Relaxed structures from a DFT study of interstitial He at the coherent twin boundary on (112) in Mo (Im-3m)

They can include metastable forms and reference structures, such as a clean host or a free molecule. Learned potentials proposed many of the starting structures, and made any amorphous part.

A guest at one site (HeMo168), relaxed in r2SCAN with the slip held:
169
Lattice="0 -8.9119 0 8.1861 4.4559 0 0 0 36.1514" pbc="T T T"
Mo 0.898 -6.682 1.241
Mo 3.628 -6.682 1.241
Mo 0.899 -2.226 1.241
Mo 3.627 -2.226 1.241
Mo 6.356 -2.227 1.241
Mo 6.356 2.23 1.242
Mo 2.718 -4.455 2.527
Mo 5.447 -4.454 2.527
Mo 8.176 -4.454 2.526
Mo 2.719 0.002 2.526
Mo 5.447 0.001 2.527
Mo 8.175 0.001 2.526
Mo 1.818 -6.683 3.815
Mo 1.817 -2.227 3.815
Mo 4.546 -2.227 3.815
Mo 7.276 -2.227 3.815
Mo 4.546 2.228 3.815
Mo 7.275 2.229 3.814
Mo 0.916 -4.456 5.093
Mo 3.645 -4.456 5.093
Mo 6.374 -4.456 5.092
Mo 0.916 0 5.092
Mo 3.645 0 5.092
Mo 6.374 0 5.093
Mo 2.726 -6.685 6.377
Mo 2.727 -2.229 6.377
Mo 5.455 -2.229 6.377
Mo 8.184 -2.229 6.377
Mo 5.456 2.227 6.377
Mo 8.184 2.227 6.378
Mo 1.833 -4.459 7.632
Mo 4.562 -4.459 7.632
Mo 7.29 -4.459 7.632
Mo 1.833 -0.003 7.632
Mo 4.562 -0.003 7.632
Mo 7.291 -0.003 7.632
Mo 0.931 -6.69 8.986
Mo 3.659 -6.69 8.986
Mo 0.93 -2.234 8.986
Mo 3.659 -2.235 8.986
Mo 6.387 -2.234 8.986
Mo 6.386 2.221 8.986
Mo 1.833 -4.459 10.34
Mo 4.562 -4.459 10.34
Mo 7.29 -4.459 10.34
Mo 1.833 -0.003 10.34
Mo 4.562 -0.003 10.34
Mo 7.291 -0.003 10.34
Mo 2.726 -6.685 11.595
Mo 2.727 -2.229 11.595
Mo 5.455 -2.229 11.595
Mo 8.184 -2.229 11.595
Mo 5.456 2.227 11.595
Mo 8.184 2.227 11.594
Mo 0.916 -4.456 12.879
Mo 3.645 -4.456 12.879
Mo 6.374 -4.456 12.88
Mo 0.916 0 12.88
Mo 3.645 0 12.88
Mo 6.374 0 12.879
Mo 1.818 -6.683 14.157
Mo 1.817 -2.227 14.157
Mo 4.546 -2.227 14.157
Mo 7.276 -2.227 14.157
Mo 4.546 2.228 14.157
Mo 7.275 2.229 14.158
Mo 2.718 -4.455 15.445
Mo 5.447 -4.454 15.445
Mo 8.176 -4.454 15.446
Mo 2.719 0.002 15.446
Mo 5.447 0.001 15.445
Mo 8.175 0.001 15.446
Mo 0.898 -6.682 16.731
Mo 3.628 -6.682 16.731
Mo 0.899 -2.226 16.731
Mo 3.627 -2.226 16.731
Mo 6.356 -2.227 16.731
Mo 6.356 2.23 16.73
Mo 1.807 -4.454 18.012
Mo 4.537 -4.454 18.014
Mo 7.265 -4.455 18.013
Mo 1.809 0.002 18.013
Mo 4.538 0.002 18.013
Mo 7.266 0.002 18.012
Mo 2.721 -6.683 19.296
Mo 2.722 -2.226 19.295
Mo 5.451 -2.225 19.296
Mo 8.179 -2.227 19.297
Mo 5.45 2.229 19.297
Mo 8.179 2.229 19.296
Mo 0.906 -4.455 20.578
Mo 3.637 -4.456 20.574
Mo 6.364 -4.455 20.58
Mo 0.905 0.002 20.58
Mo 3.633 0.001 20.58
Mo 6.363 0.001 20.579
Mo 1.817 -6.685 21.869
Mo 1.816 -2.226 21.866
Mo 4.545 -2.228 21.868
Mo 7.273 -2.229 21.872
Mo 4.545 2.226 21.868
Mo 7.271 2.228 21.867
Mo 2.732 -4.459 23.134
Mo 5.451 0 23.139
Mo 8.179 -0.005 23.142
Mo 8.183 4.451 23.148
Mo 5.456 -4.458 23.151
Mo 2.722 -0.001 23.152
Mo 0.927 -6.689 24.434
Mo 3.658 -6.693 24.448
Mo 0.924 -2.229 24.43
Mo 3.669 -2.22 24.434
Mo 6.383 -2.233 24.431
Mo 6.382 2.223 24.434
Mo 1.903 -4.397 25.593
Mo 4.57 -4.461 25.695
Mo 7.291 -4.474 25.697
Mo 1.832 -0.012 25.695
Mo 4.557 -0.015 25.688
Mo 7.218 0.005 25.665
Mo 2.891 -6.759 27.062
He 0.994 -5.135 27.062
Mo 8.159 -2.351 27.062
Mo 0.063 -2.278 27.062
Mo 2.78 -2.219 27.062
Mo 5.495 -2.246 27.062
Mo 5.527 2.219 27.062
Mo 4.57 -4.461 28.429
Mo 7.291 -4.474 28.426
Mo 1.832 -0.012 28.429
Mo 4.557 -0.015 28.436
Mo 1.903 -4.397 28.531
Mo 7.218 0.005 28.458
Mo 0.927 -6.689 29.69
Mo 3.658 -6.693 29.675
Mo 0.924 -2.229 29.693
Mo 3.669 -2.22 29.69
Mo 6.383 -2.233 29.693
Mo 6.382 2.223 29.689
Mo 2.732 -4.459 30.989
Mo 5.456 -4.458 30.973
Mo 2.722 -0.001 30.972
Mo 5.451 0 30.984
Mo 8.179 -0.005 30.981
Mo 8.183 4.451 30.975
Mo 1.817 -6.685 32.255
Mo 1.816 -2.226 32.258
Mo 4.545 -2.228 32.256
Mo 7.273 -2.229 32.251
Mo 4.545 2.226 32.255
Mo 7.271 2.228 32.256
Mo 0.906 -4.455 33.545
Mo 3.637 -4.456 33.55
Mo 6.364 -4.455 33.544
Mo 0.905 0.002 33.544
Mo 3.633 0.001 33.543
Mo 6.363 0.001 33.544
Mo 2.721 -6.683 34.827
Mo 2.722 -2.226 34.828
Mo 5.451 -2.225 34.827
Mo 8.179 -2.227 34.827
Mo 5.45 2.229 34.827
Mo 8.179 2.229 34.827
Mo 1.807 -4.454 36.111
Mo 4.537 -4.454 36.109
Mo 7.265 -4.455 36.11
Mo 1.809 0.002 36.11
Mo 4.538 0.002 36.11
Mo 7.266 0.002 36.112

A guest at one site (HeMo168), relaxed in r2SCAN with the slip held:
169
Lattice="0 -8.9119 0 8.1861 4.4559 0 0 0 36.1514" pbc="T T T"
Mo 0.912 -6.698 1.237
Mo 3.641 -6.698 1.237
Mo 0.912 -2.242 1.237
Mo 3.641 -2.241 1.237
Mo 6.369 -2.241 1.237
Mo 6.369 2.214 1.237
Mo 0.002 -4.468 2.522
Mo 2.731 -4.468 2.522
Mo 5.459 -4.468 2.523
Mo 0.001 -0.012 2.522
Mo 2.73 -0.012 2.522
Mo 5.459 -0.012 2.523
Mo 1.826 -6.692 3.811
Mo 1.826 -2.236 3.811
Mo 4.555 -2.236 3.811
Mo 7.284 -2.236 3.811
Mo 4.555 2.22 3.811
Mo 7.284 2.22 3.811
Mo 0.921 -4.458 5.088
Mo 3.649 -4.458 5.089
Mo 6.378 -4.458 5.088
Mo 0.921 -0.002 5.089
Mo 3.649 -0.002 5.089
Mo 6.378 -0.002 5.088
Mo 2.722 -6.678 6.374
Mo 2.723 -2.223 6.374
Mo 5.451 -2.222 6.374
Mo 8.18 -2.222 6.373
Mo 5.451 2.233 6.373
Mo 8.18 2.233 6.374
Mo 1.822 -4.439 7.626
Mo 4.551 -4.439 7.626
Mo 7.279 -4.439 7.625
Mo 1.821 0.017 7.626
Mo 4.55 0.017 7.625
Mo 7.278 0.016 7.626
Mo 0.892 -6.648 8.98
Mo 3.619 -6.647 8.98
Mo 0.891 -2.192 8.98
Mo 3.619 -2.192 8.98
Mo 6.349 -2.192 8.98
Mo 6.349 2.264 8.98
Mo 1.819 -4.439 10.334
Mo 4.548 -4.439 10.334
Mo 7.276 -4.439 10.334
Mo 1.819 0.017 10.335
Mo 4.548 0.017 10.333
Mo 7.277 0.017 10.334
Mo 2.72 -6.678 11.586
Mo 2.72 -2.222 11.586
Mo 5.448 -2.222 11.586
Mo 8.177 -2.221 11.586
Mo 5.449 2.234 11.586
Mo 8.177 2.234 11.586
Mo 0.917 -4.457 12.871
Mo 3.646 -4.457 12.871
Mo 6.375 -4.457 12.871
Mo 0.917 -0.001 12.871
Mo 3.646 -0.001 12.871
Mo 6.375 -0.001 12.871
Mo 1.823 -6.691 14.149
Mo 1.823 -2.235 14.149
Mo 4.552 -2.235 14.149
Mo 7.281 -2.236 14.149
Mo 4.552 2.221 14.149
Mo 7.281 2.221 14.149
Mo 2.728 -4.467 15.438
Mo 5.456 -4.467 15.437
Mo 2.727 -0.011 15.437
Mo 5.456 -0.012 15.437
Mo 8.185 -0.011 15.438
Mo 8.184 4.445 15.438
Mo 0.91 -6.696 16.722
Mo 3.639 -6.696 16.723
Mo 0.911 -2.241 16.722
Mo 3.639 -2.241 16.723
Mo 6.367 -2.241 16.723
Mo 6.368 2.215 16.723
Mo 1.82 -4.469 18.005
Mo 4.551 -4.469 18.006
Mo 7.279 -4.469 18.004
Mo 1.82 -0.013 18.004
Mo 4.549 -0.013 18.005
Mo 7.278 -0.013 18.005
Mo 0.003 -6.695 19.288
Mo 2.732 -6.695 19.289
Mo 0.004 -2.239 19.288
Mo 2.732 -2.239 19.289
Mo 5.461 -2.24 19.287
Mo 5.462 2.218 19.288
Mo 0.911 -4.464 20.572
Mo 3.64 -4.463 20.571
Mo 6.373 -4.463 20.575
Mo 0.914 -0.007 20.573
Mo 3.643 -0.007 20.568
Mo 6.371 -0.007 20.571
Mo 1.82 -6.686 21.86
Mo 1.819 -2.229 21.863
Mo 4.548 -2.231 21.862
Mo 7.273 -2.233 21.865
Mo 4.547 2.228 21.862
Mo 7.275 2.228 21.864
Mo 0 -8.904 23.146
Mo 2.714 -4.45 23.141
Mo 5.44 -4.451 23.128
Mo 2.736 0.006 23.129
Mo 5.454 0.004 23.136
Mo 8.178 0.011 23.139
Mo 0.918 -6.663 24.416
Mo 3.648 -6.658 24.431
Mo 0.911 -2.208 24.433
Mo 3.655 -2.226 24.424
Mo 6.371 -2.206 24.432
Mo 6.363 2.242 24.431
Mo 7.133 -4.464 25.643
Mo 1.944 -0.014 25.618
Mo 1.804 -4.42 25.683
Mo 4.51 -4.432 25.686
Mo 4.56 0.025 25.693
Mo 7.268 0.043 25.684
He 0.494 -8.342 26.675
Mo 2.759 -6.615 27.061
Mo 0.001 -2.169 27.067
Mo 2.731 -2.195 27.068
Mo 5.444 -2.181 27.061
Mo 8.146 -2.014 27.083
Mo 5.458 2.27 27.072
Mo 1.825 -4.417 28.424
Mo 4.535 -4.428 28.424
Mo 4.534 0.026 28.418
Mo 7.257 0.043 28.421
Mo 7.206 -4.446 28.482
Mo 1.846 0.01 28.481
Mo 0.909 -6.668 29.68
Mo 3.64 -6.66 29.678
Mo 0.907 -2.213 29.683
Mo 3.648 -2.217 29.684
Mo 6.362 -2.21 29.69
Mo 6.362 2.244 29.692
Mo 5.444 -4.451 30.981
Mo 2.719 -4.449 30.968
Mo 8.174 -4.448 30.981
Mo 2.716 0.006 30.966
Mo 5.446 0.008 30.967
Mo 8.18 0.007 30.968
Mo 1.816 -6.686 32.247
Mo 1.815 -2.231 32.249
Mo 4.542 -2.226 32.249
Mo 7.273 -2.229 32.248
Mo 4.542 2.224 32.25
Mo 7.272 2.224 32.252
Mo 0.913 -4.465 33.539
Mo 3.64 -4.464 33.539
Mo 6.368 -4.464 33.539
Mo 0.915 -0.008 33.539
Mo 3.641 -0.007 33.541
Mo 6.372 -0.008 33.538
Mo 0.004 -6.695 34.823
Mo 2.733 -6.695 34.824
Mo 0.005 -2.239 34.824
Mo 2.732 -2.24 34.824
Mo 5.462 -2.24 34.823
Mo 5.461 2.216 34.823
Mo 1.823 -4.47 36.105
Mo 4.552 -4.469 36.106
Mo 7.28 -4.47 36.107
Mo 1.822 -0.013 36.107
Mo 4.551 -0.014 36.105
Mo 7.279 -0.013 36.106

A guest at one site (HeMo168), relaxed in r2SCAN with the slip held:
169
Lattice="0 -8.9119 0 8.1861 4.4559 0 0 0 36.1514" pbc="T T T"
Mo 0.912 -6.684 1.243
Mo 3.641 -6.684 1.243
Mo 0.912 -2.228 1.243
Mo 3.641 -2.228 1.243
Mo 6.369 -2.228 1.243
Mo 6.369 2.228 1.243
Mo 0.002 -4.456 2.528
Mo 2.731 -4.456 2.528
Mo 5.459 -4.456 2.529
Mo 0.002 0 2.527
Mo 2.731 0 2.528
Mo 5.46 0 2.528
Mo 1.827 -6.684 3.817
Mo 1.827 -2.228 3.817
Mo 4.556 -2.228 3.817
Mo 7.285 -2.228 3.817
Mo 4.556 2.228 3.817
Mo 7.285 2.228 3.817
Mo 0.922 -4.456 5.095
Mo 3.65 -4.456 5.095
Mo 6.379 -4.456 5.094
Mo 0.922 0 5.094
Mo 3.65 0 5.095
Mo 6.379 0 5.095
Mo 2.724 -6.684 6.38
Mo 2.724 -2.228 6.38
Mo 5.453 -2.228 6.38
Mo 8.181 -2.228 6.38
Mo 5.453 2.228 6.379
Mo 8.181 2.228 6.38
Mo 1.824 -4.456 7.631
Mo 4.553 -4.456 7.631
Mo 7.281 -4.456 7.632
Mo 1.824 0 7.631
Mo 4.553 0 7.631
Mo 7.282 0 7.631
Mo 0.894 -6.684 8.986
Mo 3.621 -6.684 8.986
Mo 0.894 -2.227 8.986
Mo 3.621 -2.228 8.986
Mo 6.351 -2.227 8.986
Mo 6.35 2.228 8.986
Mo 1.818 -4.456 10.341
Mo 4.547 -4.456 10.339
Mo 7.275 -4.456 10.34
Mo 1.818 0 10.34
Mo 4.546 0 10.34
Mo 7.275 0 10.339
Mo 2.719 -6.684 11.592
Mo 2.719 -2.228 11.592
Mo 5.447 -2.228 11.592
Mo 8.176 -2.228 11.592
Mo 5.447 2.228 11.592
Mo 8.176 2.228 11.592
Mo 0.916 -4.456 12.877
Mo 3.645 -4.456 12.877
Mo 6.373 -4.456 12.877
Mo 0.916 0 12.877
Mo 3.644 0 12.877
Mo 6.373 0 12.877
Mo 1.822 -6.684 14.155
Mo 1.821 -2.228 14.155
Mo 4.551 -2.229 14.155
Mo 7.28 -2.228 14.155
Mo 4.551 2.227 14.155
Mo 7.279 2.227 14.155
Mo 2.726 -4.457 15.443
Mo 5.454 -4.456 15.443
Mo 2.727 -0.001 15.444
Mo 5.455 -0.001 15.443
Mo 8.183 -0.001 15.444
Mo 8.184 4.455 15.444
Mo 0.909 -6.685 16.728
Mo 3.638 -6.685 16.729
Mo 0.909 -2.228 16.728
Mo 3.638 -2.228 16.729
Mo 6.366 -2.229 16.729
Mo 6.366 2.227 16.729
Mo 1.818 -4.457 18.01
Mo 4.548 -4.457 18.01
Mo 7.277 -4.457 18.01
Mo 1.819 -0.001 18.011
Mo 4.551 -0.001 18.012
Mo 7.279 0 18.01
Mo 0.003 -6.685 19.295
Mo 2.731 -6.684 19.295
Mo 0.003 -2.229 19.294
Mo 2.731 -2.228 19.295
Mo 5.461 -2.227 19.293
Mo 5.461 2.226 19.294
Mo 0.914 -4.457 20.578
Mo 3.642 -4.457 20.572
Mo 6.371 -4.456 20.577
Mo 0.911 0 20.578
Mo 3.639 -0.001 20.578
Mo 6.374 -0.001 20.582
Mo 1.82 -6.685 21.869
Mo 1.82 -2.228 21.87
Mo 4.549 -2.226 21.867
Mo 7.275 -2.226 21.871
Mo 4.548 2.225 21.867
Mo 7.275 2.226 21.871
Mo 2.744 -4.457 23.128
Mo 5.454 -4.455 23.139
Mo 8.178 -4.458 23.147
Mo 2.713 0 23.149
Mo 5.441 0 23.134
Mo 0.004 -4.457 23.153
Mo 0.916 -6.681 24.436
Mo 3.653 -6.698 24.433
Mo 0.913 -2.234 24.44
Mo 3.657 -2.212 24.43
Mo 6.369 -2.234 24.438
Mo 6.366 2.233 24.438
Mo 1.972 -4.438 25.605
Mo 7.132 0.015 25.642
Mo 4.569 -4.455 25.699
Mo 7.27 -4.461 25.687
Mo 1.802 -0.003 25.69
Mo 4.505 0.002 25.695
He 0.48 -4.657 26.7
Mo 2.737 -6.7 27.071
Mo 8.159 -2.335 27.089
Mo 2.728 -2.214 27.075
Mo 5.447 -2.225 27.069
Mo 5.453 2.23 27.074
Mo 8.174 2.269 27.08
Mo 4.534 -4.455 28.423
Mo 7.262 -4.458 28.421
Mo 1.825 -0.005 28.431
Mo 4.532 0 28.431
Mo 1.85 -4.449 28.492
Mo 7.196 0.007 28.492
Mo 0.906 -6.682 29.686
Mo 3.642 -6.692 29.686
Mo 0.905 -2.228 29.687
Mo 3.645 -2.222 29.689
Mo 6.36 -2.231 29.696
Mo 6.361 2.23 29.696
Mo 2.716 -4.456 30.973
Mo 5.446 -4.457 30.972
Mo 8.178 -4.456 30.971
Mo 2.718 0 30.975
Mo 5.444 0 30.987
Mo 8.173 -0.001 30.987
Mo 1.815 -6.685 32.252
Mo 1.814 -2.227 32.253
Mo 4.541 -2.232 32.255
Mo 7.271 -2.229 32.255
Mo 4.541 2.231 32.255
Mo 7.271 2.229 32.257
Mo 0.915 -4.456 33.545
Mo 3.641 -4.456 33.547
Mo 6.371 -4.456 33.544
Mo 0.911 0 33.545
Mo 3.639 0 33.544
Mo 6.367 0 33.545
Mo 0.004 -6.684 34.829
Mo 2.732 -6.685 34.83
Mo 0.004 -2.228 34.829
Mo 2.732 -2.227 34.83
Mo 5.461 -2.228 34.829
Mo 5.46 2.228 34.829
Mo 1.821 -4.456 36.113
Mo 4.55 -4.456 36.11
Mo 7.279 -4.456 36.112
Mo 1.822 0 36.111
Mo 4.551 0 36.112
Mo 7.279 0 36.113

A guest at one site (HeMo168), relaxed in r2SCAN with the slip held:
169
Lattice="0 -8.9119 0 8.1861 4.4559 0 0 0 36.1514" pbc="T T T"
Mo 0.907 -6.679 1.236
Mo 3.636 -6.679 1.236
Mo 0.907 -2.223 1.236
Mo 3.635 -2.223 1.236
Mo 6.364 -2.223 1.236
Mo 6.364 2.233 1.236
Mo 2.725 -4.452 2.521
Mo 5.454 -4.452 2.521
Mo 8.183 -4.452 2.521
Mo 2.725 0.004 2.521
Mo 5.454 0.004 2.521
Mo 8.182 0.004 2.521
Mo 1.822 -6.681 3.81
Mo 1.822 -2.225 3.81
Mo 4.55 -2.225 3.81
Mo 7.279 -2.226 3.81
Mo 4.55 2.23 3.81
Mo 7.279 2.231 3.81
Mo 0.917 -4.456 5.088
Mo 3.646 -4.456 5.087
Mo 6.374 -4.456 5.087
Mo 0.917 0 5.088
Mo 3.646 0 5.087
Mo 6.374 0 5.087
Mo 2.721 -6.687 6.373
Mo 2.721 -2.231 6.372
Mo 5.45 -2.23 6.372
Mo 8.178 -2.231 6.372
Mo 5.45 2.225 6.372
Mo 8.178 2.226 6.372
Mo 1.822 -4.463 7.625
Mo 4.55 -4.462 7.625
Mo 7.279 -4.462 7.625
Mo 1.822 -0.007 7.624
Mo 4.55 -0.007 7.625
Mo 7.279 -0.007 7.625
Mo 0.901 -6.698 8.979
Mo 3.629 -6.698 8.979
Mo 0.901 -2.242 8.979
Mo 3.629 -2.242 8.979
Mo 6.358 -2.242 8.979
Mo 6.358 2.214 8.979
Mo 1.826 -4.461 10.334
Mo 4.554 -4.461 10.333
Mo 7.284 -4.461 10.334
Mo 1.826 -0.006 10.334
Mo 4.555 -0.005 10.334
Mo 7.283 -0.006 10.333
Mo 2.725 -6.685 11.586
Mo 2.725 -2.228 11.587
Mo 5.453 -2.229 11.586
Mo 8.181 -2.229 11.586
Mo 5.453 2.228 11.586
Mo 8.181 2.228 11.585
Mo 0.92 -4.453 12.869
Mo 3.649 -4.453 12.871
Mo 6.378 -4.454 12.871
Mo 0.921 0.003 12.872
Mo 3.649 0.003 12.871
Mo 6.378 0.003 12.872
Mo 1.826 -6.679 14.149
Mo 1.826 -2.222 14.147
Mo 4.557 -2.222 14.149
Mo 7.284 -2.223 14.15
Mo 4.555 2.233 14.149
Mo 7.284 2.234 14.148
Mo 0.001 -8.905 15.437
Mo 0.001 -4.45 15.435
Mo 2.732 -4.449 15.433
Mo 5.457 -4.45 15.437
Mo 2.73 0.007 15.439
Mo 5.457 0.007 15.434
Mo 0.909 -6.676 16.723
Mo 3.64 -6.675 16.725
Mo 0.911 -2.218 16.718
Mo 3.641 -2.22 16.724
Mo 6.369 -2.222 16.727
Mo 6.367 2.237 16.723
Mo 1.823 -4.446 17.992
Mo 4.552 -4.449 18.009
Mo 7.276 -4.448 18.011
Mo 1.823 0.006 18.01
Mo 4.551 0.008 18.009
Mo 7.266 0.006 17.993
Mo 0 -6.687 19.296
Mo 2.732 -6.68 19.291
Mo 2.743 -2.213 19.289
Mo 5.461 -2.224 19.295
Mo 5.457 2.226 19.297
Mo 8.182 2.24 19.282
Mo 0.88 -4.396 20.436
Mo 3.655 -4.453 20.574
Mo 6.372 -4.456 20.59
Mo 0.908 -0.014 20.579
Mo 3.652 -0.019 20.582
Mo 6.36 0.004 20.589
Mo 1.854 -6.845 21.862
Mo 1.815 -2.218 21.885
Mo 4.548 -2.221 21.88
Mo 7.256 -2.241 21.882
Mo 4.549 2.228 21.889
Mo 7.268 2.234 21.879
He 1.33 -5.025 22.193
Mo 5.463 -4.456 23.172
Mo 2.716 -0.022 23.172
Mo 5.428 -0.004 23.175
Mo 8.164 4.442 23.18
Mo 2.835 -4.413 23.255
Mo 8.048 0.041 23.273
Mo 0.911 -6.698 24.482
Mo 3.641 -6.694 24.465
Mo 0.913 -2.232 24.471
Mo 3.651 -2.232 24.471
Mo 6.364 -2.245 24.472
Mo 6.355 2.237 24.477
Mo 1.805 -4.464 25.731
Mo 4.549 -4.465 25.745
Mo 7.273 -4.465 25.717
Mo 1.81 -0.014 25.719
Mo 4.526 -0.008 25.722
Mo 7.248 -0.01 25.735
Mo 0.019 -6.703 27.08
Mo 2.748 -6.697 27.08
Mo 0.013 -2.243 27.079
Mo 2.745 -2.248 27.081
Mo 5.476 -2.246 27.083
Mo 5.47 2.213 27.082
Mo 1.825 -4.466 28.434
Mo 4.549 -4.464 28.441
Mo 7.276 -4.466 28.434
Mo 1.822 -0.009 28.429
Mo 4.555 -0.009 28.434
Mo 7.282 -0.009 28.438
Mo 0.92 -6.691 29.685
Mo 3.647 -6.69 29.687
Mo 0.92 -2.231 29.685
Mo 3.647 -2.231 29.688
Mo 6.377 -2.234 29.688
Mo 6.376 2.225 29.689
Mo 2.721 -4.458 30.972
Mo 5.451 -4.457 30.973
Mo 8.18 -4.457 30.97
Mo 2.722 -0.001 30.971
Mo 5.451 -0.002 30.972
Mo 8.18 -0.001 30.97
Mo 1.815 -6.683 32.249
Mo 1.815 -2.227 32.248
Mo 4.544 -2.227 32.25
Mo 7.273 -2.227 32.249
Mo 7.273 2.229 32.248
Mo 4.544 2.229 32.25
Mo 0.911 -4.453 33.539
Mo 3.639 -4.453 33.538
Mo 6.368 -4.453 33.537
Mo 0.911 0.004 33.537
Mo 3.639 0.003 33.537
Mo 6.368 0.003 33.537
Mo 0 -6.68 34.823
Mo 2.728 -6.68 34.823
Mo 0 -2.224 34.823
Mo 2.728 -2.223 34.823
Mo 5.457 -2.224 34.822
Mo 5.457 2.232 34.822
Mo 1.818 -4.451 36.105
Mo 4.546 -4.451 36.105
Mo 7.275 -4.451 36.105
Mo 1.818 0.005 36.105
Mo 4.546 0.005 36.105
Mo 7.275 0.005 36.105

A guest at one site (HeMo168), relaxed in r2SCAN with the slip held:
169
Lattice="0 -8.9119 0 8.1861 4.4559 0 0 0 36.1514" pbc="T T T"
Mo 0.779 -6.642 1.131
Mo 3.769 -6.633 1.141
Mo 0.901 -2.242 1.219
Mo 3.639 -2.245 1.227
Mo 6.351 -2.23 1.223
Mo 6.387 2.229 1.227
He 2.27 -7.221 2.204
Mo 2.732 -4.443 2.524
Mo 5.466 -4.449 2.528
Mo 2.762 -0.154 2.547
Mo 5.466 0.001 2.52
Mo 8.185 0.004 2.528
Mo 8.173 4.443 2.526
Mo 1.826 -2.245 3.824
Mo 4.567 -2.248 3.822
Mo 7.278 -2.227 3.817
Mo 4.572 2.228 3.833
Mo 7.289 2.224 3.817
Mo 1.794 -6.634 3.975
Mo 6.383 -4.455 5.105
Mo 0.916 -4.449 5.119
Mo 3.663 -4.446 5.11
Mo 0.921 -0.007 5.107
Mo 3.653 -0.004 5.108
Mo 6.379 -0.006 5.103
Mo 2.729 -6.68 6.414
Mo 2.728 -2.228 6.392
Mo 5.458 -2.226 6.391
Mo 8.172 -2.226 6.415
Mo 5.455 2.229 6.392
Mo 8.182 2.23 6.389
Mo 4.558 -4.452 7.645
Mo 7.283 -4.457 7.644
Mo 1.825 0.001 7.649
Mo 4.556 0.004 7.644
Mo 7.28 0.007 7.648
Mo 1.826 -4.448 7.654
Mo 0.892 -6.679 9.005
Mo 3.627 -6.679 9.004
Mo 0.895 -2.222 9.005
Mo 3.622 -2.222 9.002
Mo 6.349 -2.222 9.006
Mo 6.353 2.233 9.002
Mo 1.819 -4.452 10.359
Mo 4.547 -4.452 10.356
Mo 7.275 -4.452 10.354
Mo 1.819 0.002 10.357
Mo 4.548 0.002 10.355
Mo 7.277 0.001 10.356
Mo 2.72 -6.683 11.61
Mo 2.721 -2.226 11.608
Mo 5.448 -2.226 11.608
Mo 8.178 -2.227 11.611
Mo 5.449 2.229 11.608
Mo 8.178 2.23 11.608
Mo 0.918 -4.455 12.894
Mo 3.647 -4.456 12.894
Mo 6.375 -4.456 12.893
Mo 0.918 0 12.893
Mo 3.647 0.001 12.894
Mo 6.375 0.001 12.893
Mo 1.824 -6.684 14.171
Mo 1.824 -2.228 14.171
Mo 4.553 -2.228 14.171
Mo 7.281 -2.228 14.171
Mo 4.552 2.227 14.171
Mo 7.281 2.227 14.171
Mo 0 -4.457 15.46
Mo 2.728 -4.457 15.46
Mo 5.457 -4.457 15.459
Mo -0.001 -0.001 15.459
Mo 2.728 -0.001 15.46
Mo 5.457 -0.001 15.46
Mo 0.91 -6.685 16.745
Mo 3.639 -6.685 16.744
Mo 0.91 -2.229 16.745
Mo 3.639 -2.229 16.744
Mo 6.367 -2.23 16.744
Mo 6.368 2.226 16.744
Mo 1.821 -4.457 18.027
Mo 4.549 -4.458 18.027
Mo 7.278 -4.458 18.027
Mo 1.821 -0.002 18.027
Mo 4.549 -0.002 18.027
Mo 7.278 -0.002 18.027
Mo 0.003 -6.685 19.309
Mo 2.731 -6.686 19.309
Mo 0.002 -2.23 19.309
Mo 2.731 -2.229 19.31
Mo 5.46 -2.23 19.309
Mo 5.46 2.226 19.309
Mo 0.912 -4.457 20.594
Mo 3.641 -4.457 20.594
Mo 6.37 -4.457 20.594
Mo 0.912 -0.001 20.594
Mo 3.641 -0.001 20.594
Mo 6.37 -0.001 20.594
Mo 1.816 -6.685 21.883
Mo 1.816 -2.229 21.883
Mo 4.544 -2.229 21.883
Mo 7.273 -2.229 21.883
Mo 4.545 2.227 21.883
Mo 7.273 2.227 21.883
Mo 2.72 -4.456 23.16
Mo 5.449 -4.456 23.161
Mo 8.177 -4.456 23.161
Mo 2.72 0 23.16
Mo 5.449 0 23.161
Mo 8.177 0 23.161
Mo 0.916 -6.683 24.445
Mo 3.644 -6.683 24.446
Mo 0.916 -2.227 24.446
Mo 3.644 -2.227 24.445
Mo 6.373 -2.227 24.446
Mo 6.373 2.229 24.446
Mo 1.815 -4.454 25.699
Mo 4.544 -4.453 25.697
Mo 7.272 -4.453 25.698
Mo 1.814 0.003 25.698
Mo 4.543 0.002 25.698
Mo 7.272 0.002 25.698
Mo 0.007 -6.679 27.052
Mo 2.737 -6.679 27.052
Mo 0.007 -2.223 27.053
Mo 2.736 -2.223 27.052
Mo 5.463 -2.223 27.053
Mo 5.464 2.233 27.051
Mo 1.81 -4.452 28.407
Mo 4.541 -4.453 28.407
Mo 7.269 -4.453 28.406
Mo 1.812 0.003 28.406
Mo 4.542 0.003 28.408
Mo 7.269 0.003 28.406
Mo 0.915 -6.682 29.656
Mo 3.64 -6.682 29.658
Mo 0.913 -2.226 29.659
Mo 3.64 -2.226 29.659
Mo 6.371 -2.226 29.659
Mo 6.369 2.23 29.659
Mo 2.715 -4.455 30.944
Mo 5.443 -4.455 30.942
Mo 8.175 -4.454 30.944
Mo 2.716 0.001 30.944
Mo 5.444 0.003 30.942
Mo 8.173 0.001 30.945
Mo 1.809 -6.685 32.223
Mo 1.813 -2.227 32.222
Mo 4.54 -2.227 32.22
Mo 7.268 -2.228 32.215
Mo 4.54 2.228 32.222
Mo 7.27 2.229 32.219
Mo 0.907 -4.453 33.512
Mo 3.639 -4.457 33.51
Mo 6.368 -4.456 33.509
Mo 0.908 0 33.51
Mo 3.639 0.003 33.511
Mo 6.363 0 33.511
Mo 2.723 -6.685 34.792
Mo 0.003 -2.228 34.803
Mo 2.728 -2.232 34.8
Mo 5.451 -2.225 34.798
Mo 8.174 -2.228 34.787
Mo 5.466 2.229 34.781
Mo 1.822 -4.454 36.083
Mo 4.558 -4.451 36.08
Mo 7.271 -4.469 36.08
Mo 1.819 -0.012 36.073
Mo 4.546 -0.008 36.088
Mo 7.263 0.014 36.076
